Relaxed point defects in Ba5Hf3C2O10 (Pmma)

Each is one defect in a periodic cell, named by the atoms that it adds and removes. Nearby atoms may have rearranged, and its site needn't be the most stable one. Unless it was free, the lattice is the bulk crystal's, which may come from another functional.

C in place of one Hf atom (Ba30C13Hf17O60, charge +4), loosely relaxed in r2SCAN:
120
Lattice="8.3593 -4.1807 0 -8.3593 -8.3614 0 0 0 -19.4297" pbc="T T T"
O -2.066 -10.439 -19.424
O 0.003 -8.355 -19.403
O -4.182 -8.338 -19.418
O -6.243 -6.271 -19.373
O 0.026 -4.145 -19.422
Hf 2.112 -4.144 -19.406
O 4.212 -4.148 -19.367
O -8.296 -8.335 -19.338
O 2.101 -6.244 -19.346
O 2.113 -2.021 -19.264
Ba -4.019 -6.131 -17.566
Ba 0.012 -10.471 -17.423
Ba -4.193 -10.42 -17.395
O -2.158 -8.369 -17.376
Ba 4.18 -6.264 -17.432
Ba 0.008 -6.245 -17.446
O -2.069 -4.158 -17.383
Ba -0.024 -2.103 -17.404
O 2.074 -8.417 -17.289
O 6.348 -4.201 -17.326
O 2.072 -4.152 -17.244
O -6.037 -8.045 -16.94
C -5.601 -7.648 -15.798
O -2.124 -10.484 -15.332
O 0 -8.483 -15.252
Hf -1.992 -8.383 -15.33
O -4.511 -8.162 -15.288
O -2.096 -6.317 -15.342
O 6.126 -6.308 -15.264
O -4.225 -4.271 -15.279
Hf -2.126 -4.215 -15.308
Hf 6.109 -4.235 -15.267
O 1.897 -2.022 -15.336
Hf 2.111 -8.333 -15.229
O -6.136 -6.598 -15.208
Hf 1.991 -4.253 -15.165
O -0.044 -4.231 -15.206
O 4.115 -4.15 -15.229
O 0.131 -0.363 -15.174
O 2.052 -6.316 -15.149
O 1.362 -0.885 -14.575
Ba -4.087 -10.455 -13.275
Ba -0.154 -10.526 -13.289
O -2.244 -8.417 -13.335
Ba -0.157 -6.318 -13.267
Ba 4.192 -6.321 -13.271
O -2.168 -4.26 -13.259
O 6.259 -4.143 -13.264
O 2.062 -8.538 -13.162
Ba -4.002 -6.237 -13.217
O 2.059 -4.125 -13.107
Ba -0.405 -2.264 -13.095
C 0.024 -10.511 -10.355
Ba 2.082 -8.432 -10.424
C 0.054 -6.291 -10.363
C 4.115 -6.305 -10.358
Ba 2.09 -4.154 -10.397
C -4.258 -6.332 -10.29
C 4.134 -2.067 -10.339
C 0.053 -2.072 -10.247
C -0.008 -10.49 -9.1
C -4.163 -10.404 -9.085
C -0.031 -6.253 -9.112
C 4.226 -6.283 -9.108
Ba -2.05 -8.358 -8.987
C -4.145 -6.307 -9.041
Ba -2.094 -4.186 -8.952
Ba 6.23 -4.178 -8.985
C -0.032 -2.058 -8.996
Ba -6.266 -8.365 -8.905
O -2.048 -8.36 -6.341
O -6.252 -8.341 -6.312
O -2.072 -4.164 -6.326
O 6.253 -4.148 -6.331
O 2.1 -8.324 -6.16
Ba 0.061 -10.354 -6.099
Ba 4.076 -6.251 -6.135
Ba -4.206 -6.175 -6.089
Ba 0.142 -6.246 -6.139
O 2.124 -4.176 -6.146
Ba 4.153 -2.153 -6.091
Ba 0.059 -2.15 -6.07
Hf -2.08 -8.331 -4.259
O -2.072 -10.433 -4.208
O -8.334 -8.338 -4.216
Hf -6.251 -8.342 -4.247
O -4.17 -8.338 -4.218
Hf 2.102 -8.333 -4.162
O -2.082 -6.249 -4.212
Hf -2.071 -4.159 -4.239
Hf 6.297 -4.172 -4.25
O -2.06 -2.071 -4.21
O 0.001 -8.336 -4.15
O 4.204 -8.335 -4.148
O -6.253 -6.264 -4.134
O 2.11 -6.247 -4.059
O 0.014 -4.167 -4.14
Hf 2.115 -4.165 -4.149
O 4.216 -4.165 -4.125
O 2.113 -2.056 -4.13
Ba -4.122 -10.454 -2.117
Ba -0.013 -10.412 -2.126
O -6.263 -8.357 -2.088
O -2.101 -8.353 -2.111
Ba 0.009 -6.252 -2.096
Ba -4.131 -6.227 -2.132
Ba 4.208 -6.243 -2.089
O -2.067 -4.156 -2.113
O 6.335 -4.157 -2.085
Ba 0.002 -2.077 -2.115
O 2.091 -8.364 -2.033
O 2.127 -4.104 -2.005
Hf -2.078 -8.356 -0.058
Hf -6.234 -8.325 -0.148
Hf -2.05 -4.135 -0.076
Hf 2.092 -8.347 -0.012
O 4.198 -8.326 0.002
O -2.057 -6.247 -0.021
O 6.289 -6.246 -0.014
Hf 6.3 -4.16 -0.026

C in place of one Hf atom (Ba30C13Hf17O60, charge -2), loosely relaxed in r2SCAN:
120
Lattice="8.3593 -4.1807 0 -8.3593 -8.3614 0 0 0 -19.4297" pbc="T T T"
O 2.093 -6.277 -19.423
Hf 2.091 -4.162 -19.414
O -6.258 -8.353 -17.552
Ba -4.128 -6.261 -17.487
O -2.141 -8.357 -17.379
Ba 0.023 -6.247 -17.396
Ba 4.226 -6.221 -17.37
O -2.109 -4.192 -17.429
O 6.219 -4.134 -17.409
Ba 0.125 -10.606 -17.306
Ba -4.332 -10.331 -17.267
O 2.094 -8.454 -17.319
O 2.097 -4.21 -17.348
Ba 0.18 -1.858 -17.142
O -4.351 -7.997 -15.392
O -2.002 -6.271 -15.379
O -2.069 -2.081 -15.387
O -0.176 -12.381 -15.32
O -2.428 -10.367 -15.285
O -5.916 -6.418 -15.347
O 4.128 -4.367 -15.287
O -4.145 -4.177 -15.253
O 0.021 -4.245 -15.339
Hf -2.02 -4.131 -15.344
O 0.037 -8.562 -15.217
Hf -1.965 -8.379 -15.237
Hf 2.173 -8.353 -15.209
O 2.025 -6.395 -15.217
Hf 2.109 -4.187 -15.188
Hf 6.217 -4.076 -15.197
O 2.113 -2.248 -15.138
C -5.389 -7.496 -14.776
Ba -0.031 -6.261 -13.357
O -2.299 -8.158 -13.3
Ba 4.36 -6.199 -13.298
O -1.991 -4.159 -13.301
Ba -0.051 -2.041 -13.28
Ba 0.493 -11.04 -13.239
Ba -4.499 -9.943 -13.242
O 6.267 -4.321 -13.225
O 2.156 -8.554 -13.133
Ba -3.75 -5.993 -13.061
O 2.021 -4.375 -13.091
O -6.628 -8.897 -11.969
Ba 2.042 -4.095 -10.57
Ba 2.007 -8.39 -10.534
C 0.008 -6.278 -10.375
C -0.035 -10.381 -10.317
C 4.008 -6.297 -10.34
C 4.234 -2.223 -10.309
C -4.221 -6.135 -10.219
C -0.268 -2.377 -10.246
Ba -6.358 -8.459 -9.619
C -0.101 -10.479 -9.069
C -4.158 -10.437 -9.064
C -0.1 -6.272 -9.126
C 4.163 -6.301 -9.097
Ba 6.213 -4.218 -9.051
Ba -2.108 -8.386 -8.989
C -4.214 -6.374 -8.991
C -0.096 -2.078 -9.039
Ba -2.161 -4.213 -8.943
O -2.067 -8.356 -6.384
O -2.11 -4.192 -6.363
O 6.219 -4.189 -6.393
O -6.284 -8.377 -6.275
O 2.086 -8.346 -6.198
Ba 0.103 -6.269 -6.155
O 2.076 -4.204 -6.196
Ba 0.076 -10.438 -6.129
Ba -4.274 -6.264 -6.098
Ba 4.06 -6.264 -6.139
Ba 0.075 -2.108 -6.126
Ba 4.082 -2.123 -6.125
O -2.097 -10.452 -4.289
Hf -2.089 -8.362 -4.252
O -2.098 -6.271 -4.266
O 6.26 -6.274 -4.278
Hf 6.258 -4.185 -4.254
O 8.34 -4.182 -4.251
O 2.086 -10.452 -4.165
Hf -6.278 -8.369 -4.218
O -4.175 -8.363 -4.238
O -0.01 -8.36 -4.207
Hf 2.083 -8.357 -4.178
O -4.178 -4.18 -4.189
Hf -2.095 -4.178 -4.24
O -0.018 -4.189 -4.201
Hf 2.078 -4.186 -4.173
O 4.175 -4.186 -4.199
O 2.081 -2.098 -4.162
O 2.08 -6.274 -4.142
O -6.287 -8.374 -2.171
O -2.066 -8.362 -2.164
O -2.089 -4.175 -2.155
O 6.258 -4.174 -2.174
Ba -0.009 -10.461 -2.074
O 2.075 -8.339 -2.082
Ba -4.16 -6.271 -2.077
Ba -0.004 -6.273 -2.066
Ba 4.178 -6.255 -2.062
O 2.077 -4.21 -2.084
Ba -0.006 -2.069 -2.061
Ba 4.188 -2.095 -2.072
O -0.016 -12.527 -0.089
O -2.077 -10.441 -0.102
O 2.099 -10.433 -0.107
Hf -6.257 -8.354 -0.053
O -4.153 -8.355 -0.122
O -2.075 -6.267 -0.081
O 6.25 -6.256 -0.091
O 4.173 -4.175 -0.058
O 2.09 -2.102 -0.086
Hf -2.074 -8.379 -0.014
Hf 2.095 -8.362 0.001
O 4.183 -8.355 -0.048
O 0.007 -8.348 -0.016
O 0.001 -4.199 -0.048
Hf 6.265 -4.156 0.002
Hf -2.065 -4.146 -0.035

C in place of one Hf atom (Ba30C13Hf17O60, charge +3, atomic moments summing to 0.9 μB), loosely relaxed in r2SCAN:
120
Lattice="8.3593 -4.1807 0 -8.3593 -8.3614 0 0 0 -19.4297" pbc="T T T"
O -8.331 -8.374 -19.407
O -0.038 -8.385 -19.425
O -4.262 -8.38 -19.333
O -6.297 -6.356 -19.301
O 2.071 -2.054 -19.3
Ba -0.075 -10.388 -17.473
Ba -0.055 -2.221 -17.451
O -2.157 -8.367 -17.365
Ba 0.024 -6.273 -17.414
Ba 4.165 -6.299 -17.416
Ba -4.113 -6.203 -17.426
O 2.113 -4.273 -17.351
O -2.109 -4.21 -17.415
O 6.292 -4.148 -17.404
Ba 4.109 -2.101 -17.364
O 2.082 -8.436 -17.298
O -7.298 -8.496 -16.223
O -2.02 -2.075 -15.392
O 0.067 -12.388 -15.339
O -2.228 -10.419 -15.343
Hf -1.968 -8.337 -15.278
O -4.487 -8.086 -15.329
O -2.047 -6.278 -15.316
O 4.179 -4.282 -15.252
Hf -2.043 -4.164 -15.311
O 0.017 -4.245 -15.335
Hf 6.15 -4.168 -15.338
O 0.024 -8.49 -15.232
Hf 2.174 -8.334 -15.18
O -5.99 -6.415 -15.213
O 2.09 -6.365 -15.209
O -4.144 -4.176 -15.235
Hf 2.081 -4.193 -15.229
O 2.135 -2.241 -15.221
C -5.51 -7.536 -14.731
O -5.927 -7.967 -13.597
Ba -4.23 -10.299 -13.376
O 6.506 -4.189 -13.375
Ba 0.005 -2.046 -13.407
Ba -0.077 -10.489 -13.261
O -2.243 -8.344 -13.31
Ba 0.021 -6.221 -13.317
Ba 4.346 -6.24 -13.284
O -1.984 -4.115 -13.287
O 2.121 -8.441 -13.114
O 2.066 -4.276 -13.11
Ba -3.744 -6.063 -13.045
Ba 2.086 -4.171 -10.48
Ba 2.087 -8.378 -10.445
C 0.029 -6.288 -10.376
C 4.123 -6.276 -10.366
C 0.069 -2.051 -10.39
C 4.104 -2.053 -10.389
C 0.044 -10.457 -10.326
C -4.094 -6.101 -10.203
C -0.016 -10.497 -9.074
C -4.148 -10.429 -9.138
C -0.047 -6.263 -9.124
C 4.208 -6.288 -9.115
C -0.035 -2.057 -9.138
Ba -6.271 -8.378 -8.994
Ba -2.056 -8.372 -8.991
C -4.186 -6.373 -8.985
Ba -2.076 -4.16 -8.992
Ba 6.221 -4.186 -9.024
O -6.292 -8.396 -6.368
O 6.222 -4.192 -6.356
O -2.056 -8.387 -6.345
O -2.101 -4.194 -6.345
O 2.058 -8.342 -6.164
Ba 4.05 -6.295 -6.155
O 2.084 -4.234 -6.178
Ba 0.022 -10.389 -6.11
Ba 0.102 -6.289 -6.143
Ba -4.241 -6.206 -6.097
Ba 0.033 -2.192 -6.131
Ba 4.133 -2.197 -6.134
Hf -6.285 -8.387 -4.316
O -4.203 -8.381 -4.264
Hf -2.118 -8.37 -4.268
Hf -2.101 -4.198 -4.256
Hf 6.268 -4.214 -4.273
O -0.005 -0.027 -4.251
O -2.105 -10.471 -4.223
Hf 2.066 -8.375 -4.166
O -6.288 -6.309 -4.179
O -2.123 -6.288 -4.229
O -4.189 -4.194 -4.155
O -0.02 -4.201 -4.168
Hf 2.08 -4.206 -4.177
O 4.182 -4.207 -4.161
O -2.085 -2.112 -4.231
O 2.078 -2.098 -4.181
O -0.035 -8.376 -4.137
O 2.075 -6.292 -4.055
O -6.269 -8.387 -2.166
Ba -0.071 -10.433 -2.141
O -2.181 -8.379 -2.116
Ba -4.162 -6.254 -2.131
Ba -0.024 -6.295 -2.089
Ba 4.178 -6.287 -2.094
O -2.1 -4.197 -2.136
O 6.306 -4.194 -2.131
O 2.089 -4.125 -2.054
Ba 4.215 -2.151 -2.139
Ba -0.053 -2.144 -2.135
O 2.059 -8.473 -2.039
Hf -6.3 -8.382 -0.252
O -2.117 -6.29 -0.054
Hf -2.102 -4.2 -0.067
O -2.1 -10.457 -0.049
Hf -2.139 -8.37 -0.04
Hf 2.075 -8.393 0
O 2.082 -6.306 -0.006
O -4.201 -4.209 -0.025
O -0.005 -4.206 -0.021
Hf 2.094 -4.205 -0.009
O 4.183 -4.181 -0.021
Hf 6.264 -4.194 -0.047
O -2.101 -2.106 -0.043

C in place of one O atom (Ba30C13Hf18O59, charge +2, atomic moments summing to 1.2 μB), loosely relaxed in r2SCAN:
120
Lattice="8.3593 -4.1807 0 -8.3593 -8.3614 0 0 0 -19.4297" pbc="T T T"
O 2.091 -10.448 -19.409
O 0.002 -4.167 -19.426
Hf 2.09 -4.146 -19.414
O 2.089 -6.246 -19.337
Ba -0.051 -10.402 -17.453
Ba -4.127 -6.222 -17.451
Ba -4.129 -10.461 -17.424
O -6.252 -8.428 -17.373
O -2.089 -8.356 -17.42
Ba -0.005 -6.262 -17.396
Ba 4.182 -6.254 -17.401
O -2.086 -4.178 -17.404
O 6.259 -4.179 -17.411
Ba -0.046 -2.095 -17.424
O 2.078 -8.417 -17.321
O 2.09 -4.003 -17.255
O -2.056 -10.448 -15.358
Hf -6.265 -8.218 -15.435
O -2.079 -6.271 -15.364
Hf -2.094 -8.357 -15.323
O 0.011 -8.368 -15.293
O 4.16 -8.372 -15.307
O -8.322 -8.341 -15.348
O -4.208 -8.343 -15.306
O 2.092 -6.252 -15.283
O 6.221 -6.269 -15.341
Hf -2.097 -4.186 -15.315
Hf 6.281 -4.181 -15.322
Hf 2.087 -8.341 -15.23
O 0.012 -4.113 -15.237
O 4.164 -4.115 -15.24
O -6.267 -6.283 -15.083
Hf 2.085 -4.239 -15.135
O 2.083 -1.959 -14.618
C 2.064 -1.154 -13.507
Ba -0.094 -10.419 -13.309
O -2.063 -8.381 -13.293
Ba -0.111 -6.297 -13.306
Ba 4.207 -6.292 -13.32
Ba -3.998 -6.244 -13.276
O -2.166 -4.249 -13.283
O 6.34 -4.187 -13.291
Ba -3.768 -10.51 -13.147
O 2.093 -8.315 -13.127
O 2.086 -4.396 -13.087
Ba -0.447 -2.166 -13.111
Ba 2.102 -8.372 -10.479
Ba 2.092 -4.13 -10.511
C 0.053 -6.264 -10.354
C 4.152 -6.252 -10.37
C 0.041 -10.448 -10.346
C -4.243 -6.293 -10.323
C -0.071 -2.195 -10.218
C 4.247 -2.171 -10.236
C -0.02 -10.504 -9.094
C -4.147 -6.317 -9.072
C 4.216 -6.297 -9.118
C -0.026 -6.246 -9.102
C -4.171 -10.368 -8.996
Ba -6.273 -8.362 -8.957
Ba -2.032 -8.352 -8.991
Ba -2.099 -4.192 -8.976
Ba 6.226 -4.189 -8.974
C -0.011 -2.026 -8.98
O -2.049 -8.351 -6.364
O 6.23 -4.165 -6.355
O -6.272 -8.34 -6.331
O -2.085 -4.172 -6.35
O 2.086 -8.331 -6.178
O 2.099 -4.185 -6.16
Ba 0.049 -10.371 -6.102
Ba 4.06 -6.26 -6.148
Ba -4.223 -6.187 -6.102
Ba 0.121 -6.247 -6.142
Ba 0.049 -2.149 -6.077
Ba 4.129 -2.143 -6.08
Hf -2.09 -8.336 -4.265
Hf 6.273 -4.178 -4.257
O 0.005 -12.529 -4.235
O -2.089 -10.438 -4.237
O 2.088 -10.444 -4.16
Hf -6.268 -8.341 -4.224
O -4.183 -8.343 -4.246
O -0.009 -8.34 -4.165
Hf 2.088 -8.34 -4.173
O 4.187 -8.343 -4.171
O -2.096 -6.255 -4.237
O 6.274 -6.26 -4.235
Hf -2.091 -4.168 -4.242
O -0.007 -4.173 -4.158
Hf 2.093 -4.178 -4.157
O 2.093 -6.259 -4.089
O 4.191 -4.172 -4.149
O 2.093 -2.065 -4.147
Ba -4.165 -10.444 -2.102
Ba -0.014 -10.426 -2.116
O 2.096 -8.352 -2.053
O -6.27 -8.338 -2.12
O -2.109 -8.347 -2.148
Ba 0.001 -6.253 -2.089
Ba 4.182 -6.256 -2.086
Ba -4.174 -6.247 -2.113
O -2.09 -4.168 -2.129
O 6.29 -4.169 -2.139
Ba -0.004 -2.087 -2.099
O 2.088 -4.165 -2.037
Hf -6.268 -8.35 -0.084
Hf -2.097 -8.34 -0.074
Hf -2.086 -4.164 -0.06
Hf 6.274 -4.173 -0.065
O 0.006 -12.522 -0.026
O -2.092 -10.438 -0.044
O -4.184 -8.343 -0.037
O -0.004 -8.343 -0.028
Hf 2.089 -8.35 -0.002
O 4.181 -8.342 -0.009
O -2.099 -6.255 -0.049
O 4.181 -4.165 -0.009
O -2.077 -2.078 -0.041
O 2.09 -2.065 -0.019

C in place of one O atom (Ba30C13Hf18O59, charge +4), relaxed in r2SCAN:
120
Lattice="8.3593 -4.1807 0 -8.3593 -8.3614 0 0 0 -19.4297" pbc="T T T"
O 2.076 -10.456 -19.417
O -4.213 -8.358 -19.425
O 2.086 -6.271 -19.399
O 0.007 -4.175 -19.42
O 4.195 -4.181 -19.408
O 2.09 -2.082 -19.406
Ba -0.017 -10.375 -17.494
Ba 4.125 -6.318 -17.471
Ba -4.157 -6.225 -17.481
Ba -0.005 -2.168 -17.483
Ba 4.169 -2.086 -17.521
O -6.416 -8.36 -17.35
O -2.15 -8.426 -17.388
Ba 0.005 -6.267 -17.43
O 6.359 -4.175 -17.36
O -2.097 -4.129 -17.4
O 2.068 -8.387 -17.336
O 2.149 -4.144 -17.3
Hf -6.194 -8.343 -15.43
O -2.115 -6.274 -15.394
Hf -2.117 -4.193 -15.352
Hf 6.161 -4.187 -15.432
Hf 2.082 -8.378 -15.277
O 4.157 -8.368 -15.316
Hf -2.081 -8.34 -15.333
O -0.018 -8.323 -15.28
O 0.004 -4.205 -15.27
O -2.058 -10.502 -15.202
O 2.01 -10.49 -15.173
O -4.247 -8.365 -15.219
O 2.107 -6.265 -15.235
Hf 2.053 -4.178 -15.239
O -2.047 -2.047 -15.215
O 2.064 -2.038 -15.161
O 4.231 -4.157 -15.1
C -8.332 -8.367 -14.18
O -7.255 -8.371 -13.453
O 7.263 -4.18 -13.506
Ba -0.074 -6.279 -13.353
Ba -4.148 -10.375 -13.323
O -2.162 -8.303 -13.299
Ba 4.118 -6.406 -13.343
Ba -4.007 -6.198 -13.258
O -2.15 -4.28 -13.303
O 2.101 -8.316 -13.126
O 2.07 -4.184 -13.11
Ba -0.099 -9.921 -13.045
Ba -0.169 -2.619 -13.022
C 0.091 -6.271 -10.401
C 4.282 -6.248 -10.405
Ba 2.176 -4.192 -10.352
C 4.283 -2.158 -10.389
Ba 2.173 -8.353 -10.266
C -4.214 -6.293 -10.323
C -0.012 -10.239 -10.195
C 0.005 -2.313 -10.185
C 4.259 -6.301 -9.151
C -4.155 -10.404 -9.141
C -4.152 -6.302 -9.069
C -0.003 -6.272 -9.149
C 0.042 -10.559 -8.985
Ba -2.05 -8.34 -8.998
Ba -2.054 -4.212 -8.97
C 0.019 -1.985 -8.977
Ba -6.242 -8.37 -8.919
Ba 6.275 -4.18 -8.938
O -2.07 -8.367 -6.36
O 6.226 -4.172 -6.354
O -6.252 -8.366 -6.325
O -2.083 -4.189 -6.348
O 2.087 -8.341 -6.205
Ba 0.12 -6.266 -6.161
Ba 4.064 -6.281 -6.164
O 2.102 -4.196 -6.198
Ba 0.048 -10.391 -6.084
Ba -4.224 -6.203 -6.106
Ba 0.047 -2.157 -6.083
Ba 4.13 -2.153 -6.119
Hf -2.098 -8.349 -4.278
Hf -2.089 -4.184 -4.258
Hf 6.268 -4.192 -4.281
O -2.095 -10.452 -4.228
Hf -6.267 -8.36 -4.238
O -4.186 -8.363 -4.234
Hf 2.086 -8.351 -4.202
O -0.014 -8.35 -4.173
O -6.272 -6.278 -4.165
O -2.101 -6.269 -4.229
O -4.174 -4.174 -4.177
O -0.004 -4.192 -4.171
Hf 2.096 -4.193 -4.198
O 4.19 -4.186 -4.173
O -2.086 -2.094 -4.233
O 2.093 -2.083 -4.164
O 0.002 -0.001 -4.236
O 2.093 -6.272 -4.109
Ba -4.171 -10.451 -2.146
Ba -0.024 -10.434 -2.146
O -6.274 -8.362 -2.119
O -2.125 -8.358 -2.13
O 2.078 -8.375 -2.075
Ba -4.175 -6.263 -2.14
Ba -0.014 -6.272 -2.129
Ba 4.183 -6.279 -2.132
O -2.086 -4.182 -2.125
O 2.105 -4.164 -2.062
O 6.273 -4.185 -2.14
Ba -0.005 -2.106 -2.14
Hf -6.297 -8.354 -0.107
Hf -2.113 -8.357 -0.083
Hf 2.076 -8.364 -0.053
Hf -2.091 -4.177 -0.082
Hf 6.278 -4.188 -0.124
O 8.349 -4.181 -0.05
O -2.108 -10.459 -0.029
O -0.021 -8.364 -0.005
O 4.172 -8.361 -0.01
O -2.102 -6.27 -0.001
O 6.268 -6.266 -0.025
Hf 2.1 -4.183 -0.04

C in place of one O atom (Ba30C13Hf18O59, charge -2), loosely relaxed in r2SCAN:
120
Lattice="8.3593 -4.1807 0 -8.3593 -8.3614 0 0 0 -19.4297" pbc="T T T"
Hf -6.273 -8.363 -19.405
Hf 2.088 -8.364 -19.415
Hf 2.086 -4.182 -19.413
O -6.273 -8.363 -17.391
O -2.084 -8.367 -17.399
Ba 0.006 -6.275 -17.35
Ba 4.162 -6.27 -17.353
O -2.095 -4.181 -17.399
O 6.253 -4.178 -17.4
Ba 0.035 -10.483 -17.318
Ba -4.223 -10.424 -17.32
O 2.088 -8.362 -17.345
Ba -4.224 -6.302 -17.322
O 2.084 -4.182 -17.344
Ba 0.037 -2.059 -17.318
O -2.086 -6.271 -15.366
O 6.253 -6.273 -15.369
O -2.095 -10.453 -15.332
O -4.179 -8.361 -15.304
Hf -2.1 -8.367 -15.26
O 0.006 -8.353 -15.285
O 4.165 -8.351 -15.285
O 2.086 -6.271 -15.254
Hf -2.096 -4.181 -15.263
O 0.002 -4.192 -15.283
O 4.163 -4.192 -15.288
Hf 6.269 -4.178 -15.261
O 8.348 -4.181 -15.303
O 2.086 -10.439 -15.239
Hf 2.082 -8.371 -15.193
Hf 2.085 -4.171 -15.193
O 2.086 -2.103 -15.238
Hf -6.275 -8.361 -15.04
O -2.076 -8.309 -13.257
Ba -0.105 -6.274 -13.33
Ba 4.279 -6.27 -13.325
O -2.093 -4.183 -13.265
O 6.248 -4.233 -13.259
Ba -0.09 -10.508 -13.249
Ba -4.098 -10.398 -13.249
Ba -4.097 -6.32 -13.244
Ba -0.095 -2.04 -13.245
O 2.077 -8.305 -13.109
O 2.092 -4.237 -13.111
C -6.274 -8.361 -12.857
Ba 2.082 -8.412 -10.527
Ba 2.088 -4.13 -10.53
C -0.105 -10.315 -10.291
C 0.09 -6.273 -10.341
C 4.079 -6.272 -10.341
C -4.091 -6.136 -10.288
C -0.098 -2.227 -10.29
C 4.275 -2.227 -10.289
Ba -6.273 -8.363 -10.126
C -0.051 -6.27 -9.095
C 4.22 -6.276 -9.095
C -0.037 -10.478 -9.048
C -4.152 -10.424 -9.046
Ba -2.088 -8.362 -9
C -4.157 -6.296 -9.044
Ba -2.095 -4.183 -8.991
Ba 6.262 -4.183 -9.002
C -0.032 -2.068 -9.046
O -2.086 -8.363 -6.358
O -2.094 -4.182 -6.358
O 6.255 -4.185 -6.358
O -6.273 -8.361 -6.181
O 2.086 -8.355 -6.179
O 2.085 -4.19 -6.178
Ba 0.104 -10.454 -6.123
Ba -4.29 -6.279 -6.126
Ba 0.095 -6.272 -6.135
Ba 4.075 -6.274 -6.133
Ba 0.103 -2.084 -6.121
Ba 4.066 -2.09 -6.124
O -2.096 -10.454 -4.259
O -2.096 -6.273 -4.253
O 6.264 -6.274 -4.252
Hf -6.275 -8.363 -4.158
O -4.176 -8.362 -4.187
Hf -2.093 -8.363 -4.24
O -0.012 -8.358 -4.182
Hf 2.084 -8.363 -4.161
O -4.177 -4.18 -4.183
Hf -2.094 -4.183 -4.239
O -0.013 -4.186 -4.183
Hf 2.085 -4.182 -4.159
O 4.181 -4.187 -4.182
Hf 6.263 -4.183 -4.24
O 8.345 -4.183 -4.187
O 2.088 -10.452 -4.114
O 2.086 -6.273 -4.115
O 2.083 -2.093 -4.113
Ba -0.011 -10.457 -2.058
Ba -4.182 -10.449 -2.057
O -6.275 -8.362 -2.081
O -2.092 -8.363 -2.137
O 2.09 -8.356 -2.069
Ba -4.179 -6.277 -2.052
Ba -0.014 -6.273 -2.055
Ba 4.184 -6.273 -2.053
O -2.096 -4.183 -2.136
O 2.082 -4.189 -2.067
O 6.258 -4.182 -2.139
Ba -0.013 -2.088 -2.049
O -2.095 -10.453 -0.066
O -2.092 -6.274 -0.061
O 6.262 -6.271 -0.058
O 2.085 -10.448 -0.019
O -4.176 -8.363 -0.034
Hf -2.089 -8.367 -0.01
O 0 -8.363 -0.027
O 4.177 -8.362 -0.022
O 2.085 -6.273 -0.001
Hf -2.093 -4.182 -0.007
O -0.004 -4.183 -0.021
O 4.174 -4.182 -0.028
Hf 6.263 -4.179 -0.012
O 8.348 -4.181 -0.034
O 2.086 -2.098 -0.017
